Relaxed structures: Pm-3m RbCaF3(100) on Fd-3m Ge(100)

4 cells of RbCaF3(100) on 5 of Ge(100), with [001] along [01-3]; the film is strained by +0.8% and +0.8% in the plane and +0.0% along its normal. The learned potential PET-MAD placed the film on the substrate, for up to three pairs of terminations. DFT then relaxed up to 6 Å on each side of the interface, with the rest of the substrate held and the rest of the film rigid, and the same atoms of each slab alone.

The interface (20 Ca, 60 F, 80 Ge, 10 H and 20 Rb atoms), relaxed in r2SCAN+rVV10:
190
Lattice="4.0008 8.0016 0 -8.0016 4.0008 0 0 0 57.6" pbc="T T F"
H -2.807 2.016 6.526
H -1.188 2.007 6.531
H -6.807 6.016 6.526
H -5.189 6.008 6.531
H -2.807 6.016 6.526
H -1.188 6.008 6.531
H 1.194 6.016 6.526
H 2.812 6.008 6.531
H -2.807 10.017 6.526
H -1.188 10.009 6.531
Ge -3.996 2.009 7.471
Ge 0.005 2.009 7.471
Ge -3.996 6.01 7.471
Ge 0.005 6.01 7.471
Ge -3.996 10.011 7.471
Ge 0.003 0.008 8.848
Ge -3.997 4.009 8.848
Ge 0.003 4.009 8.848
Ge -3.997 8.01 8.848
Ge 0.003 8.01 8.848
Ge -5.998 4.005 10.257
Ge -1.997 4.005 10.257
Ge 2.004 4.005 10.257
Ge -1.997 8.006 10.257
Ge 2.004 8.006 10.257
Ge -1.999 2.005 11.678
Ge -6 6.005 11.678
Ge -1.999 6.005 11.678
Ge 2.001 6.005 11.678
Ge -2 10.006 11.678
Ge -4.001 2 13.095
Ge 0 2 13.095
Ge -4.001 6.001 13.095
Ge 0 6.001 13.095
Ge -4.001 10.002 13.095
Ge 0 0 14.509
Ge -4.001 4.001 14.509
Ge 0 4.001 14.509
Ge -4.001 8.002 14.509
Ge 0 8.002 14.509
Ge -6.001 4.001 15.924
Ge -2 4.001 15.924
Ge 2 4.001 15.924
Ge -2 8.002 15.924
Ge 2 8.002 15.924
Ge -2 2 17.338
Ge -6.001 6.001 17.338
Ge -2 6.001 17.338
Ge 2 6.001 17.338
Ge -2 10.002 17.338
Ge -4.001 2 18.753
Ge 0 2 18.753
Ge -4.001 6.001 18.753
Ge 0 6.001 18.753
Ge -4.001 10.002 18.753
Ge 0 0 20.167
Ge -4.001 4.001 20.167
Ge 0 4.001 20.167
Ge -4.001 8.002 20.167
Ge 0 8.002 20.167
Ge -6.001 4.001 21.582
Ge -2 4.001 21.582
Ge 2 4.001 21.582
Ge -2 8.002 21.582
Ge 2 8.002 21.582
Ge -2 2 22.996
Ge -6.001 6.001 22.996
Ge -2 6.001 22.996
Ge 2 6.001 22.996
Ge -2 10.002 22.996
Ge 0.007 1.909 24.4
Ge -3.997 2.061 24.394
Ge -0.012 5.94 24.398
Ge -4.005 6.085 24.411
Ge -4.003 9.998 24.464
Ge -0.056 8 25.718
Ge -0.057 3.888 25.787
Ge -4.013 4.098 25.781
Ge -4.001 11.967 25.935
Ge -4.021 8.035 25.958
Ge -2.041 3.98 27.211
Ge 1.896 3.897 27.332
Ge -5.945 4.097 27.326
Ge -1.929 7.914 27.322
Ge 1.904 8.121 27.257
Ge 0.927 6.021 28.029
Ge -1.046 10.027 28.375
Ge -2.531 2.063 28.719
Ge -1.477 5.9 28.737
Ge -5.243 6.02 28.77
F -1.528 10.168 30.302
F -6.357 5.501 30.395
Ca -2.507 8.03 31.134
Ca -0.551 2.232 31.155
Ca -4.31 4.193 31.176
Ca 1.567 6.212 31.177
F -4.452 9.12 31.216
F 0.515 4.206 31.314
F 2.686 8.145 31.43
F -0.388 7.349 31.48
F -2.474 3.212 31.807
F -3.49 6.134 31.755
F -4.916 3.993 33.231
F -0.181 2.082 33.303
F 1.574 6.11 33.338
F -2.389 8.445 33.281
Rb -1.3 5.224 33.363
Rb -5.533 7.256 33.353
Rb 0.543 9.113 33.431
Rb -3.58 11.12 33.443
Ca -0.477 2.167 35.51
F -2.478 3.167 35.51
Ca -4.478 4.167 35.51
F 0.523 4.167 35.51
F -6.479 5.168 35.51
F -3.478 6.168 35.51
Ca 1.523 6.168 35.51
F -0.477 7.168 35.51
Ca -2.478 8.168 35.51
F 2.523 8.168 35.51
F -4.478 9.168 35.51
F -1.478 10.169 35.51
F -0.477 2.167 37.728
F -4.478 4.167 37.728
Rb -1.478 5.168 37.728
F 1.523 6.168 37.728
Rb -5.478 7.168 37.728
F -2.478 8.168 37.728
Rb 0.523 9.168 37.728
Rb -3.478 11.169 37.728
Ca -0.477 2.167 39.945
F -2.478 3.167 39.945
Ca -4.478 4.167 39.945
F 0.523 4.167 39.945
F -6.479 5.168 39.945
F -3.478 6.168 39.945
Ca 1.523 6.168 39.945
F -0.477 7.168 39.945
Ca -2.478 8.168 39.945
F 2.523 8.168 39.945
F -4.478 9.168 39.945
F -1.478 10.169 39.945
F -0.477 2.167 42.163
F -4.478 4.167 42.163
Rb -1.478 5.168 42.163
F 1.523 6.168 42.163
Rb -5.478 7.168 42.163
F -2.478 8.168 42.163
Rb 0.523 9.168 42.163
Rb -3.478 11.169 42.163
Ca -0.477 2.167 44.381
F -2.478 3.167 44.381
Ca -4.478 4.167 44.381
F 0.523 4.167 44.381
F -6.479 5.168 44.381
F -3.478 6.168 44.381
Ca 1.523 6.168 44.381
F -0.477 7.168 44.381
Ca -2.478 8.168 44.381
F 2.523 8.168 44.381
F -4.478 9.168 44.381
F -1.478 10.169 44.381
F -0.476 2.172 46.59
F -4.477 4.173 46.59
Rb -1.484 5.166 46.557
F 1.525 6.173 46.59
Rb -5.485 7.166 46.557
F -2.476 8.174 46.59
Rb 0.516 9.167 46.557
Rb -3.485 11.167 46.557
Ca -0.483 2.169 48.817
F -2.485 3.167 48.781
Ca -4.484 4.169 48.817
F 0.515 4.173 48.777
F -6.485 5.167 48.781
F -3.486 6.173 48.777
Ca 1.517 6.17 48.817
F -0.484 7.168 48.781
Ca -2.484 8.17 48.817
F 2.515 8.174 48.777
F -4.485 9.168 48.781
F -1.486 10.174 48.777
Rb -1.48 5.173 50.778
Rb -5.481 7.174 50.778
Rb 0.52 9.174 50.778
Rb -3.481 11.174 50.778
F -0.479 2.175 51.012
F -4.48 4.176 51.012
F 1.521 6.176 51.012
F -2.48 8.177 51.012

The strained slab of Pm-3m RbCaF3(100) alone (20 Ca, 60 F and 20 Rb atoms), relaxed in r2SCAN+rVV10:
100
Lattice="4.0008 8.0016 0 -8.0016 4.0008 0 0 0 33.6" pbc="T T F"
Ca -0.511 2.162 6.878
F -2.512 3.163 6.888
Ca -4.513 4.162 6.878
F 0.488 4.163 6.898
F -6.513 5.162 6.888
F -3.512 6.162 6.886
Ca 1.491 6.163 6.878
F -0.512 7.161 6.898
Ca -2.512 8.163 6.878
F 2.487 8.165 6.887
F -4.512 9.163 6.877
F -1.51 10.162 6.896
F -0.515 2.155 9.031
F -4.507 4.166 9.03
Rb -1.517 5.162 8.999
F 1.505 6.164 9.031
Rb -5.506 7.165 9.001
F -2.524 8.158 9.031
Rb 0.497 9.166 9.003
Rb -3.517 11.168 9.002
Ca -0.51 2.16 11.244
F -2.51 3.16 11.244
Ca -4.511 4.161 11.244
F 0.49 4.161 11.244
F -6.511 5.161 11.244
F -3.51 6.161 11.244
Ca 1.491 6.161 11.244
F -0.51 7.161 11.244
Ca -2.51 8.162 11.244
F 2.491 8.162 11.244
F -4.511 9.162 11.244
F -1.51 10.162 11.244
F -0.51 2.16 13.461
F -4.511 4.161 13.461
Rb -1.51 5.161 13.461
F 1.491 6.161 13.461
Rb -5.511 7.161 13.461
F -2.51 8.162 13.461
Rb 0.49 9.162 13.461
Rb -3.51 11.162 13.461
Ca -0.51 2.16 15.679
F -2.51 3.16 15.679
Ca -4.511 4.161 15.679
F 0.49 4.161 15.679
F -6.511 5.161 15.679
F -3.51 6.161 15.679
Ca 1.491 6.161 15.679
F -0.51 7.161 15.679
Ca -2.51 8.162 15.679
F 2.491 8.162 15.679
F -4.511 9.162 15.679
F -1.51 10.162 15.679
F -0.51 2.16 17.897
F -4.511 4.161 17.897
Rb -1.51 5.161 17.897
F 1.491 6.161 17.897
Rb -5.511 7.161 17.897
F -2.51 8.162 17.897
Rb 0.49 9.162 17.897
Rb -3.51 11.162 17.897
Ca -0.51 2.16 20.115
F -2.51 3.16 20.115
Ca -4.511 4.161 20.115
F 0.49 4.161 20.115
F -6.511 5.161 20.115
F -3.51 6.161 20.115
Ca 1.491 6.161 20.115
F -0.51 7.161 20.115
Ca -2.51 8.162 20.115
F 2.491 8.162 20.115
F -4.511 9.162 20.115
F -1.51 10.162 20.115
F -0.508 2.166 22.324
F -4.509 4.166 22.324
Rb -1.516 5.159 22.291
F 1.492 6.167 22.324
Rb -5.517 7.16 22.291
F -2.509 8.167 22.324
Rb 0.484 9.16 22.291
Rb -3.517 11.16 22.291
F -2.517 3.16 24.515
F 0.482 4.166 24.511
F -6.518 5.16 24.515
F -3.518 6.167 24.511
F -0.517 7.161 24.515
F 2.483 8.167 24.511
F -4.517 9.161 24.515
F -1.518 10.167 24.511
Ca -0.516 2.162 24.551
Ca -4.517 4.162 24.551
Ca 1.485 6.163 24.551
Ca -2.516 8.163 24.551
Rb -1.513 5.167 26.512
Rb -5.513 7.167 26.512
Rb 0.488 9.167 26.512
Rb -3.513 11.168 26.512
F -0.512 2.169 26.746
F -4.513 4.169 26.746
F 1.489 6.169 26.746
F -2.512 8.17 26.746

The interface (20 Ca, 60 F, 80 Ge, 10 H and 20 Rb atoms), relaxed in r2SCAN+rVV10:
190
Lattice="4.0008 8.0016 0 -8.0016 4.0008 0 0 0 60.48" pbc="T T F"
H -2.807 2.016 7.906
H -1.188 2.007 7.911
H -6.807 6.016 7.906
H -5.189 6.008 7.911
H -2.807 6.016 7.906
H -1.188 6.008 7.911
H 1.194 6.016 7.906
H 2.812 6.008 7.911
H -2.807 10.017 7.906
H -1.188 10.009 7.911
Ge -3.996 2.009 8.85
Ge 0.005 2.009 8.85
Ge -3.996 6.01 8.85
Ge 0.005 6.01 8.85
Ge -3.996 10.011 8.85
Ge 0.003 0.008 10.228
Ge -3.997 4.009 10.228
Ge 0.003 4.009 10.228
Ge -3.997 8.01 10.228
Ge 0.003 8.01 10.228
Ge -5.998 4.005 11.637
Ge -1.997 4.005 11.637
Ge 2.004 4.005 11.637
Ge -1.997 8.006 11.637
Ge 2.004 8.006 11.637
Ge -1.999 2.005 13.058
Ge -6 6.005 13.058
Ge -1.999 6.005 13.058
Ge 2.001 6.005 13.058
Ge -2 10.006 13.058
Ge -4.001 2 14.474
Ge 0 2 14.474
Ge -4.001 6.001 14.474
Ge 0 6.001 14.474
Ge -4.001 10.002 14.474
Ge 0 0 15.889
Ge -4.001 4.001 15.889
Ge 0 4.001 15.889
Ge -4.001 8.002 15.889
Ge 0 8.002 15.889
Ge -6.001 4.001 17.303
Ge -2 4.001 17.303
Ge 2 4.001 17.303
Ge -2 8.002 17.303
Ge 2 8.002 17.303
Ge -2 2 18.718
Ge -6.001 6.001 18.718
Ge -2 6.001 18.718
Ge 2 6.001 18.718
Ge -2 10.002 18.718
Ge -4.001 2 20.132
Ge 0 2 20.132
Ge -4.001 6.001 20.132
Ge 0 6.001 20.132
Ge -4.001 10.002 20.132
Ge 0 0 21.547
Ge -4.001 4.001 21.547
Ge 0 4.001 21.547
Ge -4.001 8.002 21.547
Ge 0 8.002 21.547
Ge -6.001 4.001 22.961
Ge -2 4.001 22.961
Ge 2 4.001 22.961
Ge -2 8.002 22.961
Ge 2 8.002 22.961
Ge -2 2 24.376
Ge -6.001 6.001 24.376
Ge -2 6.001 24.376
Ge 2 6.001 24.376
Ge -2 10.002 24.376
Ge -0.016 2.077 25.778
Ge -4.007 5.908 25.774
Ge 0.013 9.93 25.781
Ge -4 10.086 25.776
Ge 0 6.008 25.855
Ge -4.017 7.995 27.04
Ge -0.002 0.121 27.212
Ge -4.028 3.879 27.224
Ge -0.04 4.016 27.312
Ge 0.011 7.999 27.323
Ge -6.022 3.983 28.643
Ge -5.942 7.829 28.606
Ge -2.1 8.134 28.611
Ge -2.049 3.835 28.789
Ge 2.022 8.144 28.794
Ge -3.009 6.004 29.379
Ge 2.973 5.959 29.352
Ge -5.403 5.909 30.099
Ge -2.664 10.055 30.092
Ge -1.147 2.009 30.372
F -2.155 1.969 32.089
F -5.399 3.73 32.75
F 0.473 6.09 32.678
F -3.942 8.077 32.736
Rb -3.02 5.112 32.849
Rb -0.867 8.963 32.782
Rb 1.314 3.357 32.867
Rb 3.203 6.89 32.885
F 0.166 1.085 34.557
F -0.888 4.063 34.661
Ca -1.827 2.054 34.793
Ca -5.826 4.034 34.831
Ca 0.172 6.063 34.83
F -1.824 7.057 34.838
F -4.841 6.048 34.938
Ca -3.828 8.048 34.895
F 1.193 8.076 34.877
F -2.881 10.069 34.994
F -3.788 3.039 35.081
F 2.165 5.048 35.066
F -1.654 2.026 36.999
Rb 1.199 3.026 37.11
F -5.948 4.111 37.056
Rb -2.826 5.069 37.081
F 0.083 6.036 37.05
Rb 3.19 7.047 37.1
F -3.752 7.982 37.085
Rb -0.856 9.032 37.07
F 0.18 1.041 39.255
Ca -1.821 2.042 39.255
F -3.821 3.042 39.255
Ca -5.822 4.042 39.255
F -0.82 4.042 39.255
F 2.18 5.042 39.255
F -4.821 6.042 39.255
Ca 0.18 6.042 39.255
F -1.821 7.043 39.255
Ca -3.821 8.043 39.255
F 1.18 8.043 39.255
F -2.821 10.043 39.255
F -1.821 2.042 41.473
Rb 1.18 3.042 41.473
F -5.822 4.042 41.473
Rb -2.821 5.042 41.473
F 0.18 6.042 41.473
Rb 3.18 7.043 41.473
F -3.821 8.043 41.473
Rb -0.82 9.043 41.473
F 0.18 1.041 43.691
Ca -1.821 2.042 43.691
F -3.821 3.042 43.691
Ca -5.822 4.042 43.691
F -0.82 4.042 43.691
F 2.18 5.042 43.691
F -4.821 6.042 43.691
Ca 0.18 6.042 43.691
F -1.821 7.043 43.691
Ca -3.821 8.043 43.691
F 1.18 8.043 43.691
F -2.821 10.043 43.691
F -1.821 2.042 45.909
Rb 1.18 3.042 45.909
F -5.822 4.042 45.909
Rb -2.821 5.042 45.909
F 0.18 6.042 45.909
Rb 3.18 7.043 45.909
F -3.821 8.043 45.909
Rb -0.82 9.043 45.909
F 0.18 1.041 48.127
Ca -1.821 2.042 48.127
F -3.821 3.042 48.127
Ca -5.822 4.042 48.127
F -0.82 4.042 48.127
F 2.18 5.042 48.127
F -4.821 6.042 48.127
Ca 0.18 6.042 48.127
F -1.821 7.043 48.127
Ca -3.821 8.043 48.127
F 1.18 8.043 48.127
F -2.821 10.043 48.127
F -1.82 2.043 50.344
F -5.821 4.043 50.344
F 0.18 6.044 50.344
F -3.821 8.044 50.344
Rb 1.177 3.045 50.367
Rb -2.824 5.045 50.367
Rb 3.177 7.046 50.367
Rb -0.824 9.046 50.367
F 0.174 1.042 52.503
Ca -1.825 2.044 52.496
F -3.827 3.042 52.503
Ca -5.826 4.045 52.496
F -0.831 4.048 52.496
F 2.175 5.043 52.503
F -4.832 6.049 52.496
Ca 0.176 6.045 52.496
F -1.826 7.043 52.503
Ca -3.825 8.045 52.496
F 1.169 8.049 52.496
F -2.832 10.049 52.496

The strained slab of Pm-3m RbCaF3(100) alone (20 Ca, 60 F and 20 Rb atoms), relaxed in r2SCAN+rVV10:
100
Lattice="4.0008 8.0016 0 -8.0016 4.0008 0 0 0 33.6" pbc="T T F"
F -1.989 1.786 6.883
F -5.722 4.291 6.883
F 0.277 6.289 6.883
F -3.982 7.782 6.883
Rb 1.259 2.985 7.087
Rb -2.985 5.099 7.087
Rb 3.015 7.105 7.087
Rb -0.747 8.984 7.088
F -0.946 4.083 8.92
F -2.946 10.084 8.915
F 0.186 1.126 9.091
Ca -1.858 2.04 9.056
F -3.904 2.949 9.104
Ca -5.86 4.038 9.056
F 2.098 4.949 9.1
Ca 0.142 6.038 9.057
F -1.814 7.127 9.097
Ca -3.857 8.041 9.057
F -4.774 5.997 9.278
F 1.227 7.997 9.276
F -1.806 2.136 11.28
Rb 1.141 3.042 11.317
F -5.916 3.938 11.28
Rb -2.832 5.032 11.32
F 0.09 5.938 11.28
Rb 3.167 7.032 11.324
F -3.807 8.141 11.28
Rb -0.858 9.045 11.317
F 0.15 1.035 13.486
Ca -1.851 2.035 13.486
F -3.851 3.036 13.486
Ca -5.852 4.036 13.486
F -0.851 4.036 13.486
F 2.15 5.036 13.486
F -4.852 6.036 13.486
Ca 0.15 6.036 13.486
F -1.851 7.037 13.486
Ca -3.851 8.037 13.486
F 1.15 8.037 13.486
F -2.851 10.037 13.486
F -1.851 2.035 15.704
Rb 1.15 3.036 15.704
F -5.852 4.036 15.704
Rb -2.851 5.036 15.704
F 0.15 6.036 15.704
Rb 3.15 7.036 15.704
F -3.851 8.037 15.704
Rb -0.851 9.037 15.704
F 0.15 1.035 17.922
Ca -1.851 2.035 17.922
F -3.851 3.036 17.922
Ca -5.852 4.036 17.922
F -0.851 4.036 17.922
F 2.15 5.036 17.922
F -4.852 6.036 17.922
Ca 0.15 6.036 17.922
F -1.851 7.037 17.922
Ca -3.851 8.037 17.922
F 1.15 8.037 17.922
F -2.851 10.037 17.922
F -1.851 2.035 20.14
Rb 1.15 3.036 20.14
F -5.852 4.036 20.14
Rb -2.851 5.036 20.14
F 0.15 6.036 20.14
Rb 3.15 7.036 20.14
F -3.851 8.037 20.14
Rb -0.851 9.037 20.14
F 0.15 1.035 22.358
Ca -1.851 2.035 22.358
F -3.851 3.036 22.358
Ca -5.852 4.036 22.358
F -0.851 4.036 22.358
F 2.15 5.036 22.358
F -4.852 6.036 22.358
Ca 0.15 6.036 22.358
F -1.851 7.037 22.358
Ca -3.851 8.037 22.358
F 1.15 8.037 22.358
F -2.851 10.037 22.358
F -1.851 2.037 24.575
Rb 1.146 3.039 24.598
F -5.851 4.037 24.575
Rb -2.855 5.039 24.598
F 0.15 6.037 24.575
Rb 3.147 7.04 24.598
F -3.851 8.038 24.575
Rb -0.854 9.04 24.598
F 0.144 1.036 26.734
Ca -1.855 2.038 26.727
F -3.857 3.036 26.734
Ca -5.856 4.038 26.727
F -0.862 4.042 26.727
F 2.144 5.036 26.734
F -4.862 6.043 26.727
Ca 0.145 6.039 26.727
F -1.857 7.037 26.734
Ca -3.856 8.039 26.727
F 1.139 8.043 26.727
F -2.862 10.043 26.727
